Relaxed structures from a DFT study of As on N's site at the inversion domain boundary of the type IDB* on (10-10) in AlN (P63mc)

They can include metastable forms and reference structures, such as a clean host or a free molecule. Learned potentials proposed many of the starting structures, and made any amorphous part.

A guest at one site (Al168AsN167), relaxed in r2SCAN:
336
Lattice="9.3213 0 0 0 9.9579 0 0 0 37.7299" pbc="T T T"
N 0.002 3.013 0.844
N 3.104 3.013 0.844
N 6.214 3.017 0.835
Al 0 4.912 0.841
Al 3.106 4.912 0.841
Al 6.214 4.912 0.833
N -0.001 7.992 0.834
N 3.107 7.992 0.834
N 6.214 7.992 0.819
Al 0.002 9.893 0.829
Al 3.104 9.893 0.829
Al 6.214 9.892 0.8
N 1.553 0.518 1.731
N 4.672 0.529 1.693
N 7.755 0.529 1.693
Al 1.553 2.416 1.743
Al 4.661 2.427 1.733
Al 7.766 2.427 1.733
N 1.553 5.499 1.737
N 4.663 5.498 1.732
N 7.764 5.498 1.732
Al 1.553 7.401 1.728
Al 4.666 7.396 1.715
Al 7.762 7.396 1.715
N 1.553 2.993 3.544
N 4.664 3.009 3.532
N 7.764 3.009 3.531
Al 1.553 4.893 3.529
Al 4.667 4.905 3.529
Al 7.76 4.905 3.529
N 1.553 7.99 3.524
N 4.671 7.99 3.501
N 7.756 7.99 3.501
Al 1.553 9.892 3.532
Al 4.689 9.891 3.464
Al 7.738 9.891 3.464
N 3.159 0.525 4.355
N 6.214 0.517 4.415
N 9.268 0.525 4.355
Al 3.111 2.431 4.45
Al 6.214 2.423 4.429
Al 9.316 2.431 4.45
N 3.109 5.487 4.407
N 6.214 5.503 4.439
N 9.318 5.487 4.407
Al 3.119 7.365 4.375
Al 6.214 7.4 4.415
Al 9.309 7.365 4.375
Al 3.383 9.776 6.066
Al 9.044 9.776 6.066
N 6.214 3.028 6.225
N 3.125 3.098 6.234
N 9.302 3.098 6.234
Al 6.214 4.909 6.247
Al 3.122 4.983 6.236
Al 9.305 4.983 6.236
N 3.183 7.909 6.16
N 9.244 7.909 6.16
N 6.214 8.013 6.212
Al 6.214 9.905 6.234
N 4.72 0.542 7.114
N 7.708 0.542 7.114
Al 4.656 2.466 7.109
Al 7.772 2.466 7.109
N 1.553 5.531 7.119
N 4.681 5.5 7.139
N 7.746 5.5 7.139
Al 4.69 7.396 7.105
Al 7.737 7.396 7.105
Al 1.553 7.539 7.101
As 1.553 0.349 7.18
Al 1.553 2.69 7.177
Al 4.652 0.649 9.011
Al 7.776 0.649 9.011
N 4.652 2.571 8.997
N 7.775 2.571 8.997
Al 1.553 5.646 9.008
Al 4.666 5.64 9.018
Al 7.761 5.64 9.018
N 1.553 7.543 9.011
N 4.658 7.568 8.988
N 7.769 7.568 8.988
N 1.553 2.683 9.093
Al 1.553 0.79 9.355
N 6.214 0.08 9.889
Al 3.139 3.204 9.912
Al 6.214 3.151 9.864
Al 9.289 3.204 9.912
N 6.214 5.048 9.89
N 3.119 5.08 9.897
N 9.308 5.08 9.897
Al 0.005 8.153 9.875
Al 3.101 8.153 9.875
Al 6.214 8.15 9.864
N 3.148 0.091 9.996
N 9.279 0.091 9.996
Al 6.214 0.676 11.691
N 3.115 2.584 11.706
N 6.214 2.576 11.678
N 9.312 2.584 11.706
Al 3.108 5.67 11.692
Al 6.214 5.657 11.683
Al 9.319 5.67 11.692
N 3.108 7.562 11.685
N 6.214 7.556 11.67
N 9.319 7.562 11.685
Al 3.142 0.685 11.765
Al 9.286 0.685 11.765
N 1.553 0.096 12.606
N 4.685 0.082 12.62
N 7.743 0.082 12.62
Al 1.553 3.173 12.588
Al 4.67 3.171 12.59
Al 7.757 3.171 12.59
N 1.553 5.072 12.579
N 4.663 5.07 12.583
N 7.764 5.07 12.583
Al 1.553 8.149 12.58
Al 4.665 8.141 12.58
Al 7.762 8.141 12.58
Al 1.553 0.679 14.397
Al 4.671 0.676 14.401
Al 7.757 0.676 14.401
N 1.553 2.578 14.382
N 4.664 2.576 14.383
N 7.763 2.576 14.383
Al 1.553 5.657 14.374
Al 4.661 5.655 14.377
Al 7.766 5.655 14.377
N 1.553 7.556 14.375
N 4.662 7.552 14.376
N 7.765 7.552 14.376
N 3.109 0.084 15.28
N 6.214 0.081 15.295
N 9.318 0.084 15.28
Al 3.108 3.165 15.274
Al 6.214 3.166 15.28
Al 9.32 3.165 15.274
N -0.001 5.064 15.269
N 3.107 5.064 15.269
N 6.214 5.063 15.273
Al 3.108 8.142 15.27
Al 6.214 8.14 15.275
Al 9.32 8.142 15.27
Al 3.107 0.671 17.071
Al 6.214 0.671 17.079
Al 9.32 0.671 17.071
N 3.107 2.57 17.065
N 6.214 2.57 17.07
N 9.32 2.57 17.065
Al -0.001 5.65 17.062
Al 3.107 5.65 17.062
Al 6.214 5.65 17.065
N -0.001 7.549 17.062
N 3.107 7.549 17.062
N 6.214 7.547 17.066
N 1.553 0.078 17.96
N 4.659 0.078 17.964
N 7.769 0.078 17.964
Al 1.553 3.159 17.958
Al 4.659 3.159 17.961
Al 7.768 3.159 17.961
N 1.553 5.058 17.955
N 4.659 5.058 17.957
N 7.768 5.058 17.957
Al 1.553 8.137 17.957
Al 4.66 8.137 17.959
Al 7.768 8.137 17.959
N 1.553 2.564 19.749
Al 1.553 5.644 19.748
Al 4.66 5.644 19.749
Al 7.768 5.644 19.749
N 1.553 7.543 19.748
N 4.66 7.543 19.749
N 7.768 7.543 19.749
Al 1.553 0.665 19.751
Al 4.659 0.665 19.754
Al 7.768 0.665 19.754
N 4.66 2.564 19.751
N 7.768 2.564 19.751
N 0 0.072 20.644
N 3.106 0.072 20.644
N 6.214 0.072 20.644
Al 0 3.153 20.642
Al 3.106 3.153 20.642
Al 6.214 3.153 20.642
N 0 5.052 20.641
N 3.106 5.052 20.641
N 6.214 5.052 20.641
Al 0 8.132 20.641
Al 3.106 8.132 20.641
Al 6.214 8.132 20.642
Al 0 0.658 22.436
Al 3.106 0.658 22.436
Al 6.214 0.658 22.436
N 0 2.558 22.433
N 3.106 2.558 22.433
N 6.214 2.558 22.433
Al 0 5.637 22.434
Al 3.106 5.637 22.434
Al 6.214 5.637 22.434
N 0 7.537 22.432
N 3.106 7.537 22.432
N 6.214 7.537 22.433
N 1.553 0.067 23.326
N 4.66 0.067 23.326
N 7.767 0.067 23.326
Al 1.553 3.15 23.321
Al 4.66 3.15 23.321
Al 7.767 3.15 23.321
N 1.553 5.046 23.325
N 4.66 5.046 23.325
N 7.767 5.046 23.325
Al 1.553 8.128 23.32
Al 4.66 8.128 23.32
Al 7.767 8.128 23.32
Al 1.553 0.656 25.124
Al 4.66 0.656 25.124
Al 7.767 0.656 25.124
N 1.553 2.545 25.113
N 4.66 2.545 25.113
N 7.767 2.545 25.113
Al 1.553 5.635 25.123
Al 4.66 5.635 25.123
Al 7.767 5.635 25.123
N 1.553 7.524 25.113
N 4.66 7.524 25.112
N 7.767 7.524 25.112
N -0.001 0.071 25.983
N 3.107 0.071 25.983
N 6.214 0.071 25.983
Al 0 3.13 25.978
Al 3.107 3.13 25.978
Al 6.214 3.13 25.978
N 0 5.05 25.983
N 3.107 5.05 25.983
N 6.214 5.05 25.983
Al 0 8.109 25.977
Al 3.107 8.109 25.977
Al 6.214 8.109 25.977
N -0.001 3.027 27.855
N 3.107 3.027 27.855
N 6.214 3.027 27.855
Al -0.001 4.947 27.861
Al 3.107 4.947 27.861
Al 6.214 4.947 27.861
N -0.001 8.006 27.854
N 3.107 8.006 27.854
N 6.214 8.006 27.854
Al -0.001 9.926 27.86
Al 3.107 9.926 27.86
Al 6.214 9.926 27.86
N 1.553 0.553 28.724
N 4.66 0.553 28.725
N 7.767 0.553 28.725
Al 1.553 2.442 28.714
Al 4.66 2.442 28.715
Al 7.767 2.442 28.715
N 1.553 5.532 28.725
N 4.66 5.532 28.726
N 7.767 5.532 28.726
Al 1.553 7.421 28.714
Al 4.66 7.421 28.714
Al 7.767 7.421 28.714
N 1.553 3.031 30.513
N 4.66 3.031 30.513
N 7.767 3.031 30.513
Al 1.553 4.927 30.518
Al 4.66 4.927 30.518
Al 7.767 4.927 30.518
N 1.553 8.01 30.512
N 4.66 8.01 30.512
N 7.767 8.01 30.512
Al 1.553 9.906 30.516
Al 4.66 9.906 30.517
Al 7.767 9.906 30.517
N 0 0.54 31.403
N 3.106 0.54 31.403
N 6.214 0.54 31.404
Al 0 2.44 31.404
Al 3.106 2.44 31.404
Al 6.214 2.44 31.404
N 0 5.519 31.406
N 3.106 5.519 31.406
N 6.214 5.519 31.406
Al 0 7.419 31.402
Al 3.106 7.419 31.402
Al 6.214 7.419 31.403
N 0 3.026 33.197
N 3.106 3.026 33.197
N 6.214 3.025 33.198
Al 0 4.924 33.197
Al 3.106 4.924 33.197
Al 6.214 4.924 33.197
N 0 8.004 33.195
N 3.106 8.004 33.195
N 6.214 8.004 33.196
Al 0.001 9.903 33.193
Al 3.106 9.903 33.193
Al 6.214 9.903 33.194
N 1.553 0.534 34.086
N 4.658 0.535 34.083
N 7.769 0.535 34.083
Al 1.553 2.433 34.091
Al 4.659 2.433 34.089
Al 7.768 2.433 34.089
N 1.553 5.513 34.091
N 4.66 5.513 34.089
N 7.768 5.513 34.089
Al 1.553 7.412 34.088
Al 4.659 7.411 34.086
Al 7.768 7.411 34.086
N 1.553 3.02 35.884
N 4.658 3.02 35.882
N 7.769 3.02 35.882
Al 1.553 4.918 35.883
Al 4.659 4.918 35.88
Al 7.769 4.918 35.88
N 1.553 7.998 35.879
N 4.658 7.998 35.876
N 7.769 7.998 35.876
Al 1.553 9.897 35.876
Al 4.657 9.898 35.871
Al 7.771 9.898 35.871
N 0.001 0.528 36.769
N 3.105 0.528 36.769
N 6.214 0.531 36.751
Al 0.001 2.428 36.778
Al 3.105 2.428 36.778
Al 6.214 2.429 36.772
N -0.001 5.506 36.778
N 3.107 5.506 36.778
N 6.214 5.506 36.771
Al 0 7.405 36.772
Al 3.106 7.405 36.772
Al 6.214 7.404 36.762

A guest at one site (Al168AsN167), relaxed in r2SCAN:
336
Lattice="9.3213 0 0 0 9.9579 0 0 0 37.7299" pbc="T T T"
N -0.001 3.045 0.818
N 3.127 3.05 0.809
N 6.193 3.05 0.809
Al -0.001 4.948 0.835
Al 3.112 4.949 0.835
Al 6.208 4.949 0.835
N -0.001 8.026 0.842
N 3.112 8.024 0.834
N 6.208 8.024 0.834
Al -0.001 9.925 0.836
Al 3.114 9.922 0.832
Al 6.207 9.922 0.832
N 1.56 0.56 1.721
N 4.66 0.557 1.742
N 7.76 0.56 1.721
Al 1.58 2.461 1.675
Al 4.66 2.459 1.736
Al 7.741 2.461 1.675
N 1.557 5.536 1.726
N 4.66 5.535 1.745
N 7.763 5.536 1.726
Al 1.559 7.432 1.729
Al 4.66 7.435 1.74
Al 7.761 7.432 1.729
N 1.584 3.049 3.449
N 7.736 3.049 3.449
N 4.66 3.042 3.536
Al 4.66 4.939 3.543
Al 1.543 4.961 3.53
Al 7.777 4.961 3.53
N 1.586 8.036 3.516
N 4.66 8.026 3.535
N 7.734 8.036 3.516
Al 1.586 9.914 3.513
Al 4.66 9.933 3.542
Al 7.734 9.914 3.513
Al -0.001 2.348 4.15
N -0.001 0.479 4.379
N 3.106 0.568 4.45
N 6.214 0.568 4.45
Al 3.099 2.469 4.438
Al 6.221 2.469 4.438
N 3.102 5.521 4.442
N 6.218 5.521 4.442
N -0.001 5.659 4.369
Al 3.113 7.421 4.433
Al 6.207 7.421 4.433
Al -0.001 7.534 4.387
Al -0.001 5.381 6.229
N 3.14 8.039 6.22
N 6.18 8.039 6.22
N -0.001 8.052 6.233
Al 3.141 9.902 6.241
Al 6.179 9.902 6.241
Al -0.001 0.026 6.253
As 0 3.12 6.257
N 3.161 3.056 6.253
N 6.16 3.056 6.253
Al 3.094 4.957 6.259
Al 6.226 4.957 6.259
N 4.66 0.555 7.144
Al 4.66 2.474 7.139
N 4.66 5.518 7.123
N 1.603 5.677 7.124
N 7.717 5.677 7.124
Al 4.66 7.427 7.117
Al 1.59 7.572 7.149
Al 7.731 7.572 7.149
N 1.604 0.431 7.19
N 7.716 0.431 7.19
Al 1.8 2.328 7.269
Al 7.521 2.328 7.269
Al 4.66 0.631 9.033
N 4.66 2.555 9.028
Al 4.66 5.606 9.004
Al 1.557 5.658 8.996
Al 7.763 5.658 8.996
N 4.66 7.526 9.006
N 1.556 7.584 9.041
N 7.765 7.584 9.041
Al 1.563 0.556 9.083
Al 7.757 0.556 9.083
N 1.603 2.473 9.105
N 7.718 2.473 9.105
N -0.001 0.031 9.935
N 3.134 0.03 9.928
N 6.186 0.03 9.928
Al -0.001 3.114 9.856
Al 3.121 3.135 9.928
Al 6.199 3.135 9.928
N -0.001 5.022 9.851
N 3.1 5.029 9.881
N 6.22 5.029 9.881
Al -0.001 8.114 9.917
Al 3.126 8.109 9.903
Al 6.195 8.109 9.903
Al 3.115 0.645 11.712
Al 6.205 0.645 11.712
Al -0.001 0.656 11.712
N 3.119 2.542 11.717
N 6.201 2.542 11.717
N -0.001 2.551 11.684
Al -0.001 5.607 11.671
Al 3.106 5.621 11.686
Al 6.214 5.621 11.686
N -0.001 7.504 11.698
N 3.111 7.514 11.696
N 6.209 7.514 11.696
N 4.66 0.047 12.604
N 1.554 0.05 12.59
N 7.766 0.05 12.59
Al 1.552 3.13 12.584
Al 4.66 3.134 12.609
Al 7.769 3.13 12.584
N 1.552 5.028 12.573
N 4.66 5.032 12.58
N 7.768 5.028 12.573
Al 1.553 8.105 12.584
Al 4.66 8.106 12.593
Al 7.767 8.105 12.584
Al 1.554 0.642 14.382
Al 4.66 0.642 14.39
Al 7.767 0.642 14.382
N 1.552 2.541 14.378
N 4.66 2.541 14.394
N 7.768 2.541 14.378
Al 1.552 5.621 14.369
Al 4.66 5.622 14.375
Al 7.768 5.621 14.369
N 1.554 7.519 14.377
N 4.66 7.519 14.383
N 7.767 7.519 14.377
N -0.001 0.051 15.272
N 3.105 0.051 15.276
N 6.215 0.051 15.276
Al -0.001 3.132 15.271
Al 3.104 3.133 15.275
Al 6.217 3.133 15.275
N -0.001 5.031 15.265
N 3.105 5.031 15.266
N 6.215 5.031 15.266
Al -0.001 8.11 15.269
Al 3.105 8.11 15.272
Al 6.215 8.11 15.272
Al -0.001 0.644 17.062
Al 3.106 0.644 17.065
Al 6.215 0.644 17.065
N -0.001 2.543 17.062
N 3.105 2.543 17.065
N 6.215 2.543 17.065
Al -0.001 5.623 17.057
Al 3.106 5.623 17.059
Al 6.214 5.623 17.059
N -0.001 7.521 17.061
N 3.106 7.521 17.063
N 6.214 7.521 17.063
N 1.552 0.053 17.956
N 4.66 0.054 17.956
N 7.768 0.053 17.956
Al 1.552 3.134 17.956
Al 4.66 3.134 17.955
Al 7.768 3.134 17.956
N 1.552 5.033 17.952
N 4.66 5.033 17.952
N 7.768 5.033 17.952
Al 1.552 8.112 17.955
Al 4.66 8.112 17.955
Al 7.768 8.112 17.955
Al 1.553 0.645 19.747
Al 4.66 0.645 19.746
Al 7.768 0.645 19.747
N 1.553 2.545 19.747
N 4.66 2.545 19.746
N 7.768 2.545 19.747
Al 1.553 5.624 19.744
Al 4.66 5.624 19.743
Al 7.767 5.624 19.744
N 1.553 7.523 19.746
N 4.66 7.523 19.746
N 7.767 7.523 19.746
N -0.001 0.056 20.639
N 3.106 0.056 20.638
N 6.214 0.056 20.638
Al -0.001 3.136 20.639
Al 3.106 3.136 20.638
Al 6.214 3.136 20.638
N -0.001 5.035 20.637
N 3.107 5.035 20.637
N 6.214 5.035 20.637
Al -0.001 8.115 20.638
Al 3.106 8.115 20.637
Al 6.214 8.115 20.637
Al -0.001 0.646 22.431
Al 3.107 0.646 22.43
Al 6.214 0.646 22.43
N -0.001 2.546 22.43
N 3.107 2.546 22.43
N 6.214 2.546 22.43
Al -0.001 5.625 22.43
Al 3.107 5.625 22.429
Al 6.214 5.625 22.429
N -0.001 7.525 22.43
N 3.107 7.525 22.429
N 6.214 7.525 22.429
N 1.553 0.058 23.322
N 4.66 0.058 23.321
N 7.767 0.058 23.322
Al 1.553 3.14 23.317
Al 4.66 3.14 23.316
Al 7.767 3.14 23.317
N 1.553 5.037 23.321
N 4.66 5.037 23.321
N 7.767 5.037 23.321
Al 1.553 8.119 23.317
Al 4.66 8.119 23.316
Al 7.767 8.119 23.317
Al 1.553 0.652 25.119
Al 4.66 0.652 25.119
Al 7.767 0.652 25.119
N 1.553 2.541 25.11
N 4.66 2.541 25.11
N 7.767 2.541 25.11
Al 1.553 5.631 25.118
Al 4.66 5.631 25.118
Al 7.767 5.631 25.118
N 1.553 7.52 25.11
N 4.66 7.52 25.11
N 7.767 7.52 25.11
N -0.001 0.068 25.978
N 3.107 0.068 25.979
N 6.214 0.068 25.979
Al -0.001 3.128 25.973
Al 3.107 3.128 25.974
Al 6.214 3.128 25.974
N -0.001 5.048 25.978
N 3.107 5.048 25.978
N 6.214 5.048 25.978
Al -0.001 8.107 25.974
Al 3.107 8.107 25.974
Al 6.214 8.107 25.974
N -0.001 3.031 27.851
N 3.106 3.031 27.851
N 6.214 3.031 27.851
Al -0.001 4.951 27.856
Al 3.107 4.951 27.856
Al 6.214 4.951 27.856
N -0.001 8.01 27.852
N 3.107 8.01 27.852
N 6.214 8.01 27.852
Al -0.001 9.929 27.856
Al 3.107 9.929 27.856
Al 6.214 9.929 27.856
N 1.553 0.558 28.72
N 4.66 0.558 28.72
N 7.767 0.558 28.72
Al 1.553 2.447 28.71
Al 4.66 2.447 28.71
Al 7.768 2.447 28.71
N 1.553 5.537 28.72
N 4.66 5.537 28.72
N 7.767 5.537 28.72
Al 1.553 7.426 28.712
Al 4.66 7.426 28.712
Al 7.767 7.426 28.712
N 1.552 3.042 30.507
N 4.66 3.042 30.507
N 7.768 3.042 30.507
Al 1.553 4.938 30.514
Al 4.66 4.938 30.513
Al 7.768 4.938 30.514
N 1.553 8.02 30.51
N 4.66 8.02 30.51
N 7.768 8.02 30.51
Al 1.553 9.917 30.514
Al 4.66 9.917 30.514
Al 7.768 9.917 30.514
N -0.001 0.553 31.402
N 3.106 0.553 31.4
N 6.214 0.553 31.4
Al -0.001 2.453 31.399
Al 3.106 2.453 31.397
Al 6.214 2.453 31.397
N -0.001 5.532 31.402
N 3.106 5.532 31.4
N 6.214 5.532 31.4
Al -0.001 7.432 31.402
Al 3.106 7.432 31.401
Al 6.214 7.432 31.401
N -0.001 3.043 33.191
N 3.105 3.044 33.188
N 6.215 3.044 33.188
Al -0.001 4.943 33.194
Al 3.106 4.943 33.192
Al 6.214 4.943 33.192
N -0.001 8.022 33.195
N 3.106 8.022 33.193
N 6.215 8.022 33.193
Al -0.001 9.921 33.194
Al 3.106 9.92 33.192
Al 6.214 9.92 33.192
N 1.553 0.554 34.086
N 4.66 0.554 34.082
N 7.767 0.554 34.086
Al 1.554 2.454 34.082
Al 4.66 2.453 34.075
Al 7.767 2.454 34.082
N 1.553 5.534 34.087
N 4.66 5.534 34.083
N 7.767 5.534 34.087
Al 1.553 7.433 34.089
Al 4.66 7.433 34.085
Al 7.767 7.433 34.089
N 1.555 3.045 35.872
N 4.66 3.047 35.86
N 7.765 3.045 35.872
Al 1.554 4.945 35.879
Al 4.66 4.945 35.874
Al 7.766 4.945 35.879
N 1.553 8.024 35.881
N 4.66 8.024 35.876
N 7.767 8.024 35.881
Al 1.554 9.922 35.878
Al 4.66 9.921 35.873
Al 7.766 9.922 35.878
N -0.001 0.555 36.771
N 3.11 0.555 36.769
N 6.21 0.555 36.769
Al -0.001 2.454 36.759
Al 3.115 2.455 36.756
Al 6.205 2.455 36.756
N -0.001 5.536 36.771
N 3.109 5.536 36.771
N 6.211 5.536 36.771
Al -0.001 7.435 36.777
Al 3.109 7.434 36.773
Al 6.211 7.434 36.773

A guest at one site (Al168AsN167), relaxed in r2SCAN:
336
Lattice="9.3213 0 0 0 9.9579 0 0 0 37.7299" pbc="T T T"
N 3.112 3.034 0.834
N 6.208 3.034 0.834
Al 0 4.922 0.837
Al 3.113 4.928 0.835
Al 6.207 4.928 0.835
N 0 8.021 0.839
N 3.117 8.014 0.822
N 6.203 8.014 0.822
Al 0 9.922 0.843
Al 3.135 9.913 0.78
Al 6.186 9.913 0.78
N 0 3.021 0.851
N 1.606 0.545 1.671
N 4.66 0.539 1.724
N 7.715 0.545 1.671
Al 4.66 2.446 1.74
N 1.555 5.528 1.711
N 4.66 5.521 1.749
N 7.765 5.528 1.711
Al 1.561 7.404 1.7
Al 4.66 7.42 1.736
Al 7.76 7.404 1.7
Al 1.562 2.456 1.754
Al 7.758 2.456 1.754
Al 1.787 9.801 3.395
Al 7.533 9.801 3.395
N 4.66 3.03 3.539
N 1.6 3.15 3.516
N 7.721 3.15 3.515
Al 4.66 4.922 3.548
Al 1.588 5.027 3.528
Al 7.732 5.028 3.528
N 1.606 7.927 3.507
N 7.714 7.927 3.507
N 4.66 8.017 3.532
Al 4.66 9.919 3.532
N 3.162 0.547 4.44
N 6.158 0.547 4.44
Al 3.097 2.452 4.433
Al 6.223 2.452 4.433
Al 0 7.49 4.45
As 0 0.584 4.492
Al 0 2.853 4.451
N 0 5.535 4.46
N 3.133 5.525 4.472
N 6.187 5.525 4.472
Al 3.137 7.4 4.455
Al 6.183 7.4 4.455
N 3.1 3.022 6.247
N 6.221 3.022 6.247
N 3.108 8.025 6.243
N 6.212 8.025 6.243
N 0 3.148 6.32
Al 3.114 4.916 6.267
Al 6.206 4.916 6.267
Al 0 5.017 6.314
N 0 7.931 6.327
Al 3.1 9.919 6.257
Al 6.22 9.919 6.257
Al 0 9.785 6.602
N 4.66 0.527 7.135
Al 4.66 2.442 7.119
Al 1.542 2.459 7.14
Al 7.779 2.459 7.14
N 4.66 5.514 7.137
Al 4.66 7.443 7.125
N 1.593 0.523 7.236
N 7.727 0.523 7.236
N 1.586 5.517 7.157
N 7.734 5.517 7.157
Al 1.59 7.41 7.151
Al 7.73 7.41 7.151
Al 4.66 0.638 9.02
N 1.555 2.58 9.031
N 4.66 2.561 9.005
N 7.765 2.58 9.031
Al 1.561 5.616 9.037
Al 4.66 5.623 9.018
Al 7.759 5.616 9.037
N 1.559 7.54 9.028
N 4.66 7.545 9.008
N 7.761 7.54 9.028
Al 1.577 0.668 9.086
Al 7.743 0.668 9.086
N 0 0.062 9.907
N 3.123 0.058 9.923
N 6.197 0.058 9.923
Al 0 3.158 9.889
Al 3.115 3.151 9.884
Al 6.205 3.151 9.884
N 0 5.044 9.897
N 3.115 5.039 9.9
N 6.205 5.039 9.9
Al 0 8.124 9.887
Al 3.111 8.127 9.889
Al 6.209 8.127 9.889
Al 0 0.66 11.703
Al 3.115 0.66 11.707
Al 6.205 0.66 11.707
N 0 2.557 11.688
N 3.11 2.557 11.687
N 6.21 2.557 11.687
Al 0 5.641 11.692
Al 3.11 5.638 11.693
Al 6.211 5.638 11.693
N 0 7.537 11.688
N 3.11 7.534 11.688
N 6.211 7.534 11.688
N 1.555 0.067 12.586
N 4.66 0.064 12.599
N 7.765 0.067 12.586
Al 1.555 3.145 12.578
Al 4.66 3.147 12.583
Al 7.766 3.145 12.578
N 1.554 5.046 12.579
N 4.66 5.045 12.585
N 7.767 5.046 12.579
Al 1.555 8.124 12.579
Al 4.66 8.123 12.584
Al 7.766 8.124 12.579
Al 1.554 0.657 14.377
Al 4.66 0.657 14.384
Al 7.767 0.657 14.377
N 1.554 2.556 14.372
N 4.66 2.556 14.376
N 7.767 2.556 14.372
Al 1.553 5.635 14.372
Al 4.66 5.635 14.376
Al 7.767 5.635 14.372
N 1.553 7.534 14.372
N 4.66 7.533 14.376
N 7.767 7.534 14.372
N -0.001 0.065 15.267
N 3.105 0.065 15.271
N 6.215 0.065 15.271
Al -0.001 3.145 15.265
Al 3.106 3.146 15.267
Al 6.214 3.146 15.267
N -0.001 5.044 15.264
N 3.106 5.044 15.266
N 6.214 5.044 15.266
Al -0.001 8.124 15.265
Al 3.106 8.124 15.268
Al 6.214 8.124 15.268
Al -0.001 0.655 17.058
Al 3.106 0.655 17.061
Al 6.214 0.655 17.061
N -0.001 2.554 17.057
N 3.106 2.554 17.059
N 6.214 2.554 17.059
Al -0.001 5.634 17.056
Al 3.106 5.634 17.058
Al 6.214 5.634 17.058
N -0.001 7.533 17.057
N 3.106 7.533 17.059
N 6.214 7.533 17.059
N 1.553 5.043 17.95
N 4.66 5.043 17.95
N 7.768 5.043 17.95
N 1.552 0.064 17.952
N 4.66 0.064 17.952
N 7.768 0.064 17.952
Al 1.553 3.144 17.951
Al 4.66 3.144 17.951
Al 7.768 3.144 17.951
Al 1.553 8.123 17.951
Al 4.66 8.123 17.951
Al 7.768 8.123 17.951
Al 1.553 0.654 19.743
Al 4.66 0.654 19.743
Al 7.768 0.654 19.743
N 1.553 2.553 19.742
N 4.66 2.553 19.742
N 7.767 2.553 19.742
Al 1.553 5.633 19.741
Al 4.66 5.633 19.741
Al 7.767 5.633 19.741
N 1.553 7.532 19.742
N 4.66 7.532 19.742
N 7.767 7.532 19.742
N -0.001 0.063 20.635
N 3.106 0.063 20.634
N 6.214 0.063 20.634
Al -0.001 3.143 20.634
Al 3.107 3.143 20.634
Al 6.214 3.143 20.634
N -0.001 5.042 20.634
N 3.107 5.042 20.634
N 6.214 5.042 20.634
Al -0.001 8.122 20.634
Al 3.107 8.122 20.634
Al 6.214 8.122 20.634
Al 0 0.651 22.427
Al 3.107 0.651 22.427
Al 6.214 0.651 22.427
N 0 2.552 22.426
N 3.107 2.552 22.426
N 6.214 2.552 22.426
Al 0 5.63 22.427
Al 3.107 5.63 22.427
Al 6.214 5.63 22.427
N 0 7.53 22.426
N 3.107 7.53 22.426
N 6.214 7.53 22.426
N 1.553 0.062 23.318
N 4.66 0.062 23.318
N 7.767 0.062 23.318
Al 1.553 3.145 23.313
Al 4.66 3.145 23.313
Al 7.767 3.145 23.313
N 1.553 5.041 23.318
N 4.66 5.041 23.318
N 7.767 5.041 23.318
Al 1.553 8.123 23.313
Al 4.66 8.123 23.313
Al 7.767 8.123 23.313
Al 1.553 0.654 25.116
Al 4.66 0.654 25.116
Al 7.767 0.654 25.116
N 1.553 2.543 25.106
N 4.66 2.543 25.106
N 7.767 2.543 25.106
Al 1.553 5.633 25.116
Al 4.66 5.633 25.116
Al 7.767 5.633 25.116
N 1.553 7.522 25.106
N 4.66 7.522 25.106
N 7.767 7.522 25.106
N 0 0.069 25.975
N 3.107 0.07 25.975
N 6.214 0.07 25.975
Al 0 3.129 25.971
Al 3.107 3.129 25.971
Al 6.214 3.129 25.971
N 0 5.049 25.976
N 3.107 5.049 25.976
N 6.214 5.049 25.976
Al 0 8.108 25.97
Al 3.107 8.108 25.97
Al 6.214 8.108 25.97
N 0 3.03 27.848
N 3.107 3.03 27.849
N 6.214 3.03 27.849
N 0 8.009 27.847
N 3.107 8.009 27.848
N 6.214 8.009 27.848
Al 0 4.949 27.854
Al 3.107 4.949 27.854
Al 6.214 4.949 27.854
Al 0 9.928 27.852
Al 3.107 9.928 27.853
Al 6.214 9.928 27.853
N 1.553 0.557 28.716
N 4.66 0.557 28.717
N 7.768 0.557 28.716
Al 1.553 2.446 28.708
Al 4.66 2.446 28.709
Al 7.768 2.446 28.708
N 1.553 5.535 28.718
N 4.66 5.535 28.719
N 7.768 5.535 28.718
Al 1.553 7.424 28.708
Al 4.66 7.424 28.708
Al 7.768 7.424 28.708
N 1.552 3.038 30.507
N 4.66 3.037 30.508
N 7.768 3.038 30.507
Al 1.553 4.934 30.512
Al 4.66 4.934 30.512
Al 7.768 4.934 30.512
N 1.552 8.016 30.506
N 4.66 8.016 30.506
N 7.768 8.016 30.506
Al 1.552 9.913 30.508
Al 4.66 9.913 30.509
Al 7.768 9.913 30.508
N 0 0.548 31.397
N 3.105 0.548 31.394
N 6.215 0.548 31.394
Al 0 2.448 31.399
Al 3.106 2.448 31.398
Al 6.215 2.448 31.398
N 0 5.527 31.401
N 3.106 5.527 31.399
N 6.214 5.527 31.399
Al 0 7.427 31.398
Al 3.106 7.427 31.396
Al 6.215 7.427 31.396
N 0 3.037 33.193
N 3.105 3.036 33.191
N 6.216 3.036 33.191
Al 0 4.935 33.194
Al 3.105 4.934 33.191
Al 6.215 4.935 33.191
N 0 8.015 33.191
N 3.105 8.015 33.189
N 6.216 8.015 33.189
Al 0 9.914 33.188
Al 3.103 9.914 33.184
Al 6.217 9.914 33.184
N 1.552 0.546 34.08
N 4.66 0.548 34.063
N 7.769 0.546 34.08
Al 1.552 2.446 34.087
Al 4.66 2.447 34.08
Al 7.768 2.446 34.087
N 1.553 5.525 34.088
N 4.66 5.525 34.081
N 7.767 5.525 34.088
Al 1.553 7.424 34.085
Al 4.66 7.422 34.076
Al 7.768 7.424 34.085
Al 4.66 9.912 35.843
N 1.551 3.034 35.882
N 4.66 3.037 35.872
N 7.77 3.034 35.882
Al 1.553 4.933 35.88
Al 4.66 4.933 35.873
Al 7.768 4.933 35.88
N 1.553 8.013 35.877
N 4.66 8.012 35.865
N 7.767 8.013 35.877
Al 1.551 9.914 35.871
Al 7.77 9.914 35.871
N 3.118 0.549 36.736
N 6.202 0.549 36.736
N 0 0.543 36.771
Al 0 2.44 36.781
Al 3.109 2.448 36.77
Al 6.211 2.448 36.77
N 0 5.523 36.776
N 3.11 5.522 36.772
N 6.21 5.522 36.772
Al 0 7.425 36.773
Al 3.111 7.419 36.762
Al 6.209 7.419 36.762
